Relaxed surfaces of Zn2SnGeN4 (Pmn21)

Miller indices refer to the conventional cell with roughly a = 6.6 Å, b = 5.8 Å, c = 5.4 Å. A slab's termination, or an adsorbate's site, needn't be the most stable one. Unless it was free, the lattice is the bulk crystal's, which may come from another functional.

A (010) slab (6 Ge, 24 N, 6 Sn and 12 Zn atoms), relaxed in r2SCAN+rVV10 with the first 24 atoms held:
48
Lattice="5.3222 0 0 0 6.4715 0 0 0 29.4482" pbc="T T F"
Zn 0 1.612 10.938
N 3.286 1.722 10.908
N 3.286 4.749 10.908
Zn 0 4.86 10.938
Zn 2.662 1.624 12.825
Zn 2.662 4.848 12.825
N 0.625 1.514 12.855
N 0.625 4.958 12.855
N 3.456 0 13.733
Ge 5.315 0 13.746
Sn 5.321 3.236 13.819
N 3.254 3.236 13.931
N 0.593 0 15.517
Sn 2.66 0 15.629
N 0.795 3.236 15.716
Ge 2.654 3.236 15.702
Zn 0 1.612 16.623
N 3.286 1.722 16.593
N 3.286 4.749 16.593
Zn 0 4.86 16.623
N 0.625 1.514 18.54
Zn 2.662 1.624 18.511
Zn 2.662 4.848 18.511
N 0.625 4.958 18.54
N 0.615 1.52 7.172
N 0.615 4.952 7.172
Zn 2.514 1.591 7.405
Zn 2.514 4.88 7.405
Ge 0.009 0 8.01
N 3.457 0 8.048
Sn 5.321 3.236 8.076
N 3.25 3.236 8.238
N 0.572 0 9.843
Sn 2.634 0 9.985
N 0.777 3.236 10.028
Ge 2.626 3.236 10.039
N 3.438 0 19.42
Ge 5.287 0 19.409
Sn 5.295 3.236 19.463
N 3.233 3.236 19.606
N 0.589 0 21.21
Sn 2.659 0 21.372
N 0.795 3.236 21.4
Ge 2.67 3.236 21.438
Zn 5.175 1.644 22.044
Zn 5.175 4.827 22.044
N 3.276 1.716 22.276
N 3.276 4.755 22.276

A (113) slab (14 Ge, 56 N, 14 Sn and 28 Zn atoms), relaxed in r2SCAN+rVV10 with the first 40 atoms held:
112
Lattice="8.6141 0 0 2.6426 13.8748 0 0 0 25.4701" pbc="T T F"
N 7.999 8.572 10.699
Sn 8.657 6.614 10.834
N 1.936 0.886 11.01
Zn 3.24 13.251 10.961
N 5.105 7.635 11.053
Zn 5.586 5.659 11.233
Sn 8.783 12.295 11.356
N 7.392 0.042 11.545
Ge 2.522 4.69 11.627
N 1.973 6.473 11.571
Zn 5.662 11.286 11.777
N 6.853 12.916 11.776
Zn 8.026 3.679 12.055
N 7.405 5.603 12.117
Ge 2.552 10.27 12.191
N 3.721 11.729 12.235
N 4.247 4.628 12.337
Sn 4.905 2.669 12.473
Zn 8.102 9.307 12.599
N 9.441 10.816 12.648
N 1.353 3.691 12.692
Zn 1.834 1.714 12.871
Sn 5.031 8.35 12.995
N 6.835 2.528 13.209
N 6.283 9.972 13.183
Ge 7.384 0.745 13.265
Zn 1.909 7.342 13.415
N 3.101 8.971 13.414
Zn 6.917 13.609 13.693
N 3.653 1.659 13.755
Ge 7.414 6.325 13.829
N 8.583 7.784 13.873
N 0.495 0.683 13.975
Sn 3.795 12.6 14.111
Zn 4.349 5.362 14.237
N 5.688 6.872 14.286
N 8.857 13.621 14.33
Zn 9.338 11.644 14.509
Sn 1.279 4.406 14.633
N 2.531 6.027 14.822
Sn 4.888 0.432 7.097
N 3.535 9.795 7.255
Zn 8.102 1.526 7.42
N 6.606 2.944 7.547
Ge 2.447 8.439 7.558
N 1.316 1.69 7.742
N 5.436 2.639 7.702
N 9.34 8.713 7.675
Sn 5.043 6.322 7.796
Zn 8.02 7.425 7.884
N 6.8 0.258 8.114
Zn 4.474 13.766 8.19
N 6.224 7.902 8.284
N 3.09 6.905 8.402
Ge 10.084 12.553 8.574
Zn 1.873 5.457 8.715
N 6.349 13.549 8.768
N 8.541 5.686 8.88
Ge 7.278 4.322 8.997
Zn 6.917 11.683 9.028
N 3.215 12.457 9.01
Sn 3.864 10.465 9.107
Zn 4.381 3.421 9.37
N 5.625 4.955 9.398
N 8.865 11.501 9.401
Zn 9.347 9.526 9.533
Sn 1.277 2.378 9.665
N 2.536 3.992 9.869
N 5.764 10.411 9.916
Ge 6.267 8.588 9.957
N 7.924 2.965 10.103
Zn 6.741 1.346 10.171
Zn 3.203 7.622 10.422
Ge 3.675 0.359 10.533
N 2.562 9.555 10.464
N 4.831 1.821 10.561
N 5.742 12.453 14.815
Ge 6.283 10.684 14.906
Zn 6.801 3.416 15.04
N 7.965 5.013 15.014
Zn 3.162 9.64 15.287
N 2.533 11.531 15.353
Ge 3.701 2.34 15.51
N 4.845 3.837 15.503
N 8.016 10.571 15.607
Sn 8.557 8.568 15.806
Zn 0.633 1.333 15.908
N 1.953 2.876 15.902
N 5.083 9.695 15.982
Zn 5.597 7.748 16.23
Sn 6.148 0.497 16.333
N 7.438 2.1 16.436
N 1.929 8.415 16.446
Ge 2.517 6.622 16.618
N 4.251 1.1 16.716
Zn 5.713 13.431 16.922
N 3.799 13.646 16.907
N 7.343 7.589 17.053
Ge 2.545 12.357 17.092
Sn 5.139 4.918 17.249
N 4.241 6.697 17.257
Zn 8.055 11.608 17.349
Zn 8.153 5.927 17.509
N 9.476 12.873 17.517
Zn 1.59 3.829 17.572
N 1.448 5.675 17.729
Sn 5.039 10.726 17.809
Zn 2.271 9.512 17.88
Ge 7.857 3.06 17.961
N 6.829 4.529 18.224
N 6.435 12.02 18.216
N 3.106 11.057 18.383

A (210) slab (8 Ge, 32 N, 8 Sn and 16 Zn atoms), relaxed in r2SCAN+rVV10:
64
Lattice="5.3222 0 0 0 13.0832 0 0 0 23.8608" pbc="T T F"
N 3.298 0.067 7.103
N 3.472 9.755 7.245
N 3.325 6.469 7.317
Sn 5.241 3.302 7.435
N 3.261 3.378 7.388
Zn 5.188 6.565 7.513
Zn 5.146 13.08 7.481
Ge 5.192 9.789 7.556
N 0.644 11.349 8.03
Sn 2.705 11.494 8.018
Zn 2.679 1.597 8.096
N 0.836 4.964 8.145
Ge 2.717 5.004 8.117
Zn 2.682 8.119 8.058
N 0.669 8.269 8.152
N 0.661 1.604 8.304
N 3.286 4.949 9.952
N 3.466 1.615 10.053
Ge 5.312 1.628 10.087
Zn 5.31 4.919 10.085
N 3.263 8.325 10.142
N 3.289 11.388 10.077
Zn 5.31 11.483 10.086
Sn 5.32 8.213 10.166
N 0.64 0.098 10.913
N 0.603 3.177 10.92
Zn 2.68 0.003 10.96
Sn 2.673 3.27 10.955
Zn 2.682 6.558 10.964
N 0.808 9.897 11.005
Ge 2.673 9.89 10.962
N 0.643 6.508 11.116
N 3.304 9.916 12.745
Sn 0.012 0.07 12.906
N 3.264 0.163 12.941
N 3.302 3.242 12.947
Zn 0.019 3.338 12.9
Ge 0.011 6.534 12.899
N 3.469 6.526 12.855
Zn 0.021 9.865 12.897
N 0.602 8.098 13.718
Sn 2.659 8.211 13.694
N 0.805 1.725 13.808
Ge 2.651 1.712 13.774
Zn 2.649 4.94 13.775
N 0.627 5.036 13.784
Zn 2.649 11.504 13.776
N 0.625 11.475 13.909
N 3.323 1.737 15.557
N 3.331 8.155 15.709
Ge 0.056 11.419 15.744
N 3.497 11.459 15.716
Zn 0.018 1.744 15.765
Sn 0.044 4.93 15.843
N 3.305 5.074 15.83
Zn 0.021 8.305 15.803
Ge 2.531 6.635 16.305
Zn 2.527 9.859 16.348
Sn 2.58 0.038 16.426
Zn 2.485 3.343 16.38
N 0.664 9.954 16.543
N 0.6 13.046 16.473
N 0.811 6.669 16.616
N 0.637 3.274 16.757

A (110) slab (6 Ge, 24 N, 6 Sn and 12 Zn atoms), relaxed in r2SCAN+rVV10:
48
Lattice="5.3222 0 0 0 8.6141 0 0 0 26.4477" pbc="T T F"
N 3.479 6.048 7.127
N 0.65 4.317 7.523
Ge 5.208 5.939 7.453
Zn 2.565 4.437 7.707
N 3.303 0.726 8.126
N 0.641 7.31 8.374
Sn 2.706 7.472 8.432
Zn 5.157 0.512 8.458
Sn 0.001 3.632 9.37
N 3.265 3.758 9.44
Zn 2.685 1.79 9.626
N 0.66 1.739 9.785
N 3.282 6.685 10.351
Zn 5.312 6.764 10.392
Ge 2.663 4.979 10.742
N 0.798 4.957 10.75
N 3.477 1.227 11.445
Ge 0.007 1.217 11.465
N 0.641 8.098 11.742
Zn 2.687 8.008 11.754
N 3.298 4.422 12.412
Zn 0.012 4.34 12.518
N 0.612 2.404 12.772
Sn 2.679 2.493 12.836
Sn 0.018 7.442 13.612
N 3.273 7.531 13.676
Zn 2.674 5.595 13.929
N 0.637 5.513 14.036
N 3.302 1.838 14.706
Zn 0.026 1.928 14.693
N 0.816 0.094 15.003
Ge 2.668 0.104 14.983
Ge 0.002 4.956 15.705
N 3.459 4.978 15.697
Zn 2.651 3.171 16.056
N 0.621 3.251 16.097
N 3.321 8.197 16.663
Zn 0.024 8.145 16.821
N 0.603 6.177 17.008
Sn 2.662 6.304 17.078
Zn 2.496 0.809 17.989
Sn 0.045 2.464 18.016
N 3.302 2.625 18.073
N 0.642 0.595 18.321
Zn 5.226 5.499 18.741
N 3.311 5.618 18.925
Ge 2.547 3.997 18.995
N 0.818 3.887 19.321

A (013) slab (14 Ge, 56 N, 14 Sn and 28 Zn atoms), relaxed in r2SCAN+rVV10 with the first 41 atoms held:
112
Lattice="6.4715 0 0 0 17.8669 0 0 0 25.875" pbc="T T F"
N 3.236 9.017 11.016
Ge 3.236 15.01 11.092
Sn 0 15.081 11.076
N 3.236 16.88 11.138
N 0 17.129 11.272
Ge 0 5.231 11.356
Sn 3.236 5.163 11.384
N 1.514 6.27 11.694
N 4.958 6.27 11.694
Zn 1.624 12.332 11.936
Zn 4.848 12.332 11.936
N 1.722 14.348 11.961
N 4.749 14.348 11.961
Zn 1.612 2.486 12.221
Zn 4.86 2.486 12.221
N 0 3.718 12.457
N 3.236 3.589 12.709
Ge 3.236 9.583 12.786
Sn 0 9.654 12.77
N 3.236 11.453 12.831
N 0 11.702 12.965
Ge 0 17.67 13.05
Sn 3.236 17.603 13.077
N 1.514 0.842 13.388
N 4.958 0.842 13.388
Zn 1.624 6.904 13.63
Zn 4.848 6.904 13.63
N 1.722 8.92 13.654
N 4.749 8.92 13.654
Zn 1.612 14.926 13.914
Zn 4.86 14.926 13.914
N 0 16.158 14.15
N 3.236 16.029 14.403
Sn 0 4.227 14.463
Ge 3.236 4.156 14.479
N 3.236 6.025 14.525
N 0 6.275 14.659
Ge 0 12.243 14.743
Sn 3.236 12.175 14.771
N 1.514 13.282 15.081
N 4.958 13.282 15.081
Sn 0 8.208 7.277
Zn 1.612 1.022 7.394
Zn 4.86 1.022 7.394
N 0 2.041 7.392
Sn 3.236 15.747 7.546
N 3.236 1.99 7.6
N 3.236 9.84 7.754
N 0 10.155 7.851
Ge 3.236 8.105 8.069
N 1.582 17.04 8.202
N 4.89 17.04 8.202
Ge 0 16.228 8.252
N 1.667 7.291 8.453
N 4.804 7.291 8.453
Zn 1.645 5.401 8.777
Zn 4.826 5.401 8.777
N 0 14.545 9.01
Zn 1.618 13.385 9.111
Zn 4.854 13.385 9.111
Ge 3.236 2.538 9.331
Sn 0 2.608 9.334
N 3.236 14.456 9.292
N 3.236 4.435 9.418
N 0 4.671 9.557
Ge 0 10.603 9.58
Sn 3.236 10.597 9.636
N 1.503 11.68 9.991
N 4.968 11.68 9.991
Zn 1.669 17.776 10.249
Zn 4.803 17.776 10.249
N 1.728 1.919 10.273
N 4.743 1.919 10.273
Zn 1.575 7.932 10.53
Zn 4.897 7.932 10.53
N 0 9.145 10.77
Zn 1.624 1.501 15.271
Zn 4.848 1.501 15.271
N 1.722 3.492 15.349
N 4.75 3.492 15.349
Zn 1.598 9.535 15.559
Zn 4.874 9.535 15.559
N 0 10.73 15.864
N 3.236 0.618 16.138
N 3.236 10.554 16.086
Sn 0 16.62 16.218
Ge 3.236 16.587 16.198
N 0 0.848 16.294
Sn 3.236 6.587 16.522
Ge 0 6.675 16.482
N 1.518 7.768 16.736
N 4.954 7.768 16.736
N 1.733 16.003 17.039
N 4.739 16.003 17.039
Zn 1.67 14.056 17.142
Zn 4.801 14.056 17.142
Zn 1.603 4.155 17.491
Zn 4.868 4.155 17.491
N 0 5.227 17.548
N 3.236 13.059 17.67
Ge 0 1.671 17.894
N 3.236 5.111 17.864
Ge 3.236 11.271 17.886
Sn 0 11.431 17.928
N 0 13.415 17.868
Sn 3.236 1.522 17.951
Zn 1.612 8.877 18.207
Zn 4.859 8.877 18.207
N 1.516 2.363 18.552
N 4.955 2.363 18.552
N 1.716 10.608 18.771
N 4.756 10.608 18.771

A (013) slab (14 Ge, 56 N, 14 Sn and 28 Zn atoms), relaxed in r2SCAN+rVV10 with the first 41 atoms held:
112
Lattice="6.4715 0 0 0 17.8669 0 0 0 25.875" pbc="T T F"
N 3.236 9.017 11.016
Ge 3.236 15.01 11.092
Sn 0 15.081 11.076
N 3.236 16.88 11.138
N 0 17.129 11.272
Ge 0 5.231 11.356
Sn 3.236 5.163 11.384
N 1.514 6.27 11.694
N 4.958 6.27 11.694
Zn 1.624 12.332 11.936
Zn 4.848 12.332 11.936
N 1.722 14.348 11.961
N 4.749 14.348 11.961
Zn 1.612 2.486 12.221
Zn 4.86 2.486 12.221
N 0 3.718 12.457
N 3.236 3.589 12.709
Ge 3.236 9.583 12.786
Sn 0 9.654 12.77
N 3.236 11.453 12.831
N 0 11.702 12.965
Ge 0 17.67 13.05
Sn 3.236 17.603 13.077
N 1.514 0.842 13.388
N 4.958 0.842 13.388
Zn 1.624 6.904 13.63
Zn 4.848 6.904 13.63
N 1.722 8.92 13.654
N 4.749 8.92 13.654
Zn 1.612 14.926 13.914
Zn 4.86 14.926 13.914
N 0 16.158 14.15
N 3.236 16.029 14.403
Sn 0 4.227 14.463
Ge 3.236 4.156 14.479
N 3.236 6.025 14.525
N 0 6.275 14.659
Ge 0 12.243 14.743
Sn 3.236 12.175 14.771
N 1.514 13.282 15.081
N 4.958 13.282 15.081
Sn 0 8.19 7.236
Zn 1.609 1.032 7.388
Zn 4.862 1.032 7.388
N 0 2.04 7.388
Sn 3.236 15.756 7.547
N 3.236 1.974 7.612
N 3.236 9.836 7.758
N 0 10.141 7.854
Ge 3.236 8.097 8.073
N 1.582 17.044 8.204
N 4.89 17.044 8.204
Ge 0 16.233 8.252
N 1.665 7.294 8.457
N 4.807 7.294 8.457
Zn 1.645 5.402 8.778
Zn 4.826 5.402 8.778
N 0 14.547 9.01
Zn 1.617 13.388 9.11
Zn 4.854 13.388 9.11
Ge 3.236 2.534 9.334
Sn 0 2.606 9.328
N 3.236 14.457 9.292
N 3.236 4.434 9.419
N 0 4.671 9.558
Ge 0 10.601 9.582
Sn 3.236 10.598 9.641
N 1.502 11.68 9.989
N 4.969 11.68 9.989
Zn 1.669 17.778 10.247
Zn 4.802 17.778 10.247
N 1.727 1.92 10.278
N 4.745 1.92 10.278
Zn 1.573 7.931 10.523
Zn 4.898 7.931 10.523
N 0 9.146 10.772
Zn 1.624 1.495 15.273
Zn 4.847 1.495 15.273
N 1.723 3.487 15.345
N 4.748 3.487 15.345
Zn 1.597 9.533 15.56
Zn 4.874 9.533 15.56
N 0 10.729 15.867
N 3.236 0.616 16.14
N 3.236 10.55 16.088
Sn 0 16.617 16.218
Ge 3.236 16.586 16.198
N 0 0.846 16.293
Sn 3.236 6.573 16.529
Ge 0 6.673 16.477
N 1.518 7.76 16.744
N 4.954 7.76 16.744
N 1.733 16.004 17.041
N 4.739 16.004 17.041
Zn 1.669 14.056 17.148
Zn 4.803 14.056 17.148
Zn 1.612 4.14 17.487
Zn 4.86 4.14 17.487
N 0 5.174 17.462
N 3.236 13.05 17.649
Ge 0 1.66 17.899
N 3.236 5.087 17.856
Ge 3.236 11.266 17.888
Sn 0 11.43 17.932
N 0 13.415 17.876
Sn 3.236 1.512 17.959
Zn 1.612 8.876 18.208
Zn 4.86 8.876 18.208
N 1.516 2.35 18.559
N 4.956 2.35 18.559
N 1.716 10.606 18.774
N 4.756 10.606 18.774

A (102) slab (10 Ge, 40 N, 10 Sn and 20 Zn atoms), relaxed in r2SCAN+rVV10 with the first 28 atoms held:
80
Lattice="5.6853 0 0 0 13.9945 0 0 0 26.581" pbc="T T F"
Ge 1.864 0.003 11.438
N 4.712 5.167 11.367
Sn 3.748 6.998 11.443
N 0.973 12.357 11.446
N 3.636 13.769 11.993
Zn 4.741 1.49 12.058
Zn 0.944 8.499 12.062
N 1.851 6.695 12.18
N 0.973 1.162 12.598
Sn 1.937 2.993 12.674
N 4.712 8.352 12.677
Ge 3.821 9.993 12.668
N 2.05 9.764 13.223
Zn 4.741 4.494 13.293
Zn 0.944 11.48 13.288
N 3.834 2.69 13.41
N 4.712 11.152 13.828
N 0.973 4.348 13.908
Ge 1.864 5.988 13.899
Sn 3.748 12.983 13.904
Zn 0.944 0.49 14.523
N 3.636 5.76 14.454
Zn 4.741 7.476 14.519
N 1.851 12.68 14.641
N 4.712 0.343 15.138
Ge 3.821 1.983 15.129
N 0.973 7.147 15.059
Sn 1.937 8.978 15.135
N 1.901 8.692 7.159
Zn 0.944 10.28 7.37
N 1.818 2.606 7.829
N 4.862 10.722 7.932
Sn 2.062 4.615 7.954
Ge 3.795 12.091 7.986
N 4.54 13.73 8.19
N 1.992 11.869 8.3
N 3.994 4.714 8.498
Zn 0.749 13.441 8.536
Zn 4.853 6.43 8.628
Sn 3.406 1.407 8.715
Ge 1.955 7.981 8.802
N 1.097 6.251 8.859
N 3.699 7.767 9.504
Zn 4.74 9.485 9.496
Zn 0.819 2.42 9.609
N 1.769 0.637 9.726
N 0.994 9.078 10.098
N 4.621 2.34 10.156
Ge 3.846 4.022 10.218
Sn 1.895 10.931 10.224
N 2.041 3.764 10.744
Zn 0.967 5.482 10.847
N 3.82 10.69 10.921
Zn 4.735 12.429 11.071
N 2.043 1.746 15.678
Zn 0.941 3.434 15.781
N 3.857 8.699 15.803
Zn 4.727 10.507 15.79
N 4.707 3.17 16.29
Sn 3.777 5.007 16.345
N 0.967 10.34 16.336
Ge 1.858 11.983 16.393
N 3.63 11.752 16.902
Zn 4.74 13.475 17.003
N 1.864 4.698 17.119
Zn 1.02 6.538 17.089
N 0.919 13.073 17.518
N 4.73 6.455 17.588
Ge 3.787 8.138 17.606
Sn 1.902 0.853 17.66
N 3.86 0.769 18.141
N 2.068 7.865 18.08
Zn 0.816 9.26 18.075
Zn 4.75 2.444 18.429
Ge 2.094 3.69 18.663
N 4.699 9.324 18.661
N 0.98 2.321 18.792
Sn 3.914 11.211 18.947
Zn 4.327 5.446 19.112
N 3.636 3.809 19.546

A (112) slab (10 Ge, 40 N, 10 Sn and 20 Zn atoms), relaxed in r2SCAN+rVV10 with the first 30 atoms held:
80
Lattice="8.6141 0 0 -1.1096 10.0646 0 0 0 25.9491" pbc="T T F"
N 1.973 4.183 10.977
Ge 2.552 8.03 10.971
Ge 2.522 2.433 11.323
N 0.827 8.644 11.333
Zn -0.512 7.146 11.53
N 7.405 3.414 11.657
Zn 8.026 1.505 11.91
N 4.247 2.487 12.033
N 6.283 7.898 11.999
Sn 5.031 6.267 12.076
N 3.101 6.948 12.389
Sn 4.905 0.577 12.486
N 1.353 1.62 12.536
Zn 1.909 5.34 12.655
N -0.031 5.852 13.035
Zn 0.724 9.764 13.035
N 6.835 0.558 13.236
Ge 7.414 4.405 13.229
N 5.688 5.019 13.591
Ge 6.274 8.872 13.581
Zn 4.349 3.521 13.789
N 2.543 9.853 13.916
Zn 3.164 7.944 14.168
Sn 1.279 2.642 14.335
N 2.531 4.273 14.257
N -0.615 8.927 14.292
N 7.963 3.323 14.648
Sn 0.043 7.016 14.745
N 5.105 8.06 14.794
Zn 6.771 1.715 14.914
N 7.293 0.594 7.117
N 5.723 5.544 7.431
Sn 4.026 7.194 7.571
Sn 4.962 3.709 7.706
Zn 6.845 9.018 7.654
N 3.036 4.096 7.876
N 0.096 8.799 8.064
Zn 1.781 2.766 8.261
N -0.096 3.029 8.51
Ge 7.403 1.589 8.641
Zn 0.76 7.149 8.742
N 5.723 7.858 8.771
N 5.668 2.244 9.007
Ge 6.319 6.133 9.075
N 2.618 7.033 9.353
Zn 4.356 0.897 9.492
Zn 3.152 5.118 9.642
N 2.493 1.466 9.701
N -0.568 6.071 9.751
Sn 0.12 9.891 9.791
N 7.92 0.54 10.162
Sn 0.03 4.157 10.199
N 5.137 5.262 10.294
Zn 5.628 8.991 10.394
Zn 5.601 3.355 10.798
N 3.697 9.507 10.761
Zn 5.569 6.106 15.233
N 4.831 2.211 15.263
Ge 3.67 0.775 15.483
N 1.98 6.981 15.51
N 1.95 1.382 15.842
Ge 2.446 5.195 15.885
Zn -0.472 9.969 16.114
N 7.367 6.224 16.197
N 7.419 0.649 16.516
Zn 8.02 4.35 16.548
N 4.222 5.178 16.528
Sn 4.978 9.164 16.609
N 3.09 9.79 16.916
N 1.323 4.366 17.019
Zn 1.802 8.356 16.994
Sn 4.741 3.189 17.124
Zn 1.746 2.562 17.524
Ge 7.385 7.511 17.52
N 0.043 8.687 17.597
N 6.689 3.362 17.768
Zn 4.728 6.388 17.805
Ge 7.663 1.854 17.902
N 5.708 7.906 18.146
N 0.551 1.824 18.799

A (001) slab (4 Ge, 16 N, 4 Sn and 8 Zn atoms), relaxed in r2SCAN+rVV10 with the first 16 atoms held:
32
Lattice="5.6853 0 0 0 6.4715 0 0 0 23.0659" pbc="T T F"
Ge 1.864 0 9.801
Zn 4.741 1.612 9.809
Sn 1.937 3.236 9.807
Zn 4.741 4.86 9.809
N 3.636 0 10.401
N 0.973 1.514 10.433
N 0.973 4.958 10.433
N 3.834 3.236 10.604
Sn 3.748 0 12.468
Zn 0.944 1.624 12.47
Ge 3.821 3.236 12.462
Zn 0.944 4.848 12.47
N 4.712 1.722 13.094
N 2.05 3.236 13.062
N 4.712 4.749 13.094
N 1.851 0 13.265
Sn 3.608 0 6.644
Ge 3.803 3.236 7.241
Zn 0.865 1.609 7.471
Zn 0.865 4.862 7.471
N 4.631 1.678 7.667
N 1.994 3.236 7.653
N 4.631 4.793 7.667
N 1.856 0 7.909
Ge 1.87 0 15.17
Sn 1.939 3.236 15.217
Zn 4.775 1.577 15.297
Zn 4.775 4.895 15.297
N 3.679 0 15.462
N 0.982 1.513 15.67
N 3.902 3.236 15.696
N 0.982 4.958 15.67

A (103) slab (12 Ge, 48 N, 12 Sn and 24 Zn atoms), relaxed in r2SCAN+rVV10 with the first 36 atoms held:
96
Lattice="5.6853 0 0 0 20.1308 0 0 0 24.263" pbc="T T F"
N 0.973 7.536 10.279
N 4.712 17.601 10.279
Zn 0.944 0.863 10.562
Zn 4.741 10.928 10.562
N 3.834 9.152 10.899
N 1.851 19.217 10.899
Ge 3.821 2.419 10.981
Ge 1.864 12.484 10.981
N 4.712 0.792 11.19
N 0.973 10.858 11.19
Zn 0.944 3.971 11.414
Zn 4.741 14.037 11.414
N 2.05 2.26 11.559
N 3.636 12.326 11.559
Sn 3.748 5.538 11.842
Sn 1.937 15.603 11.842
N 4.712 3.712 11.99
N 0.973 13.777 11.99
Zn 0.944 7.104 12.273
Zn 4.741 17.169 12.273
N 1.851 5.327 12.61
N 3.834 15.393 12.61
Ge 3.821 8.66 12.691
Ge 1.864 18.726 12.691
N 4.712 7.033 12.901
N 0.973 17.099 12.901
Zn 4.741 0.147 13.125
Zn 0.944 10.213 13.125
N 2.05 8.502 13.27
N 3.636 18.567 13.27
Sn 1.937 1.714 13.553
Sn 3.748 11.779 13.553
N 4.712 9.953 13.701
N 0.973 20.018 13.701
Zn 4.741 3.28 13.984
Zn 0.944 13.345 13.984
N 2.003 6.666 7.449
Zn 0.972 8.229 7.41
N 3.683 16.731 7.449
Zn 4.713 18.294 7.41
N 4.792 8.466 7.731
N 0.893 18.531 7.731
Ge 3.874 9.933 7.88
Ge 1.811 19.999 7.88
Sn 2.02 3.294 8.056
N 2.046 9.859 8.135
Sn 3.665 13.359 8.056
N 3.639 19.925 8.135
Zn 4.764 1.42 8.304
Zn 0.921 11.485 8.304
N 1.016 1.397 8.469
N 4.669 11.462 8.469
Zn 4.816 4.63 9.145
Zn 0.87 14.695 9.145
N 3.833 2.913 9.153
Ge 1.911 6.236 9.212
N 1.852 12.978 9.153
Ge 3.774 16.301 9.212
N 1.041 4.597 9.45
N 4.644 14.662 9.45
Zn 4.738 7.752 9.649
Zn 0.947 17.818 9.649
N 3.671 6.073 9.85
N 2.014 16.139 9.85
Sn 1.924 9.318 10.227
Sn 3.761 19.384 10.227
N 3.861 1.539 14.231
N 1.824 11.604 14.231
Ge 1.865 4.901 14.434
Ge 3.82 14.967 14.434
N 0.976 3.248 14.573
N 4.709 13.313 14.573
Zn 4.761 6.399 14.883
Zn 0.924 16.464 14.883
N 3.646 4.683 14.963
N 2.039 14.749 14.963
N 0.956 6.145 15.403
Sn 1.902 7.967 15.362
N 4.729 16.211 15.403
Sn 3.784 18.032 15.362
N 3.868 7.821 15.828
Zn 4.726 9.539 15.828
N 1.818 17.886 15.828
Zn 0.96 19.605 15.828
Ge 3.823 1.057 16.09
Ge 1.862 11.122 16.09
N 0.956 9.542 16.229
N 4.729 19.607 16.229
N 2.04 1.003 16.439
Zn 0.784 2.373 16.395
N 3.645 11.069 16.439
Zn 4.901 12.438 16.395
N 4.678 2.462 16.935
N 1.007 12.527 16.935
Sn 3.699 4.256 17.054
Sn 1.986 14.322 17.054

A (012) slab (10 Ge, 40 N, 10 Sn and 20 Zn atoms), relaxed in r2SCAN+rVV10 with the first 29 atoms held:
80
Lattice="6.4715 0 0 0 12.5544 0 0 0 25.9032" pbc="T T F"
Zn 1.624 5.423 10.955
Zn 4.848 5.423 10.955
Ge 0 10.863 11.338
Sn 3.236 10.799 11.375
N 1.514 11.938 11.533
N 4.958 11.938 11.533
N 3.236 4.672 11.96
Sn 0 2.882 12.142
N 0 4.938 12.059
Ge 3.236 2.813 12.168
Zn 1.612 8.26 12.565
Zn 4.86 8.26 12.565
N 0 9.513 12.633
N 3.236 9.419 12.9
N 1.722 2.275 13.118
N 4.749 2.275 13.118
Zn 1.624 0.274 13.365
Zn 4.848 0.274 13.365
Ge 0 5.714 13.748
Sn 3.236 5.65 13.785
N 1.514 6.789 13.943
N 4.958 6.789 13.943
N 3.236 12.078 14.37
N 0 12.343 14.47
Ge 3.236 10.219 14.578
Sn 0 10.288 14.552
Zn 1.612 3.111 14.975
Zn 4.86 3.111 14.975
N 0 4.364 15.043
Sn 0 0.682 6.896
N 3.236 2.38 7.149
N 0 2.689 7.234
Ge 3.236 0.709 7.709
N 0 7.234 7.82
Zn 1.565 6.159 7.965
Zn 4.906 6.159 7.965
N 3.236 7.064 8.113
N 1.671 12.505 8.199
N 4.801 12.505 8.199
Zn 1.648 10.671 8.763
Zn 4.823 10.671 8.763
Ge 0 3.418 8.873
Sn 3.236 3.438 8.89
N 1.504 4.521 9.124
N 4.968 4.521 9.124
N 3.236 9.795 9.533
N 0 10.066 9.642
Ge 3.236 7.894 9.724
Sn 0 7.986 9.697
Zn 1.579 0.883 10.144
Zn 4.893 0.883 10.144
N 0 2.104 10.247
N 3.236 2.026 10.47
N 1.722 7.44 10.743
N 4.75 7.44 10.743
N 3.236 4.292 15.363
N 1.726 9.695 15.548
N 4.746 9.695 15.548
Zn 1.631 7.734 15.689
Zn 4.84 7.734 15.689
Ge 0 0.432 16.223
Sn 3.236 0.312 16.29
N 1.528 1.571 16.337
N 4.943 1.571 16.337
N 3.236 6.972 16.76
N 0 7.249 16.845
Ge 3.236 5.142 17.041
Sn 0 5.216 16.984
N 0 11.765 17.504
Zn 1.587 10.747 17.645
Zn 4.885 10.747 17.645
Zn 1.634 2.794 17.71
Zn 4.837 2.794 17.71
N 3.236 11.672 17.879
N 1.712 4.621 18.01
N 4.76 4.621 18.01
Ge 0 8.296 18.328
Sn 3.236 8.268 18.338
N 1.5 9.055 18.913
N 4.971 9.055 18.913
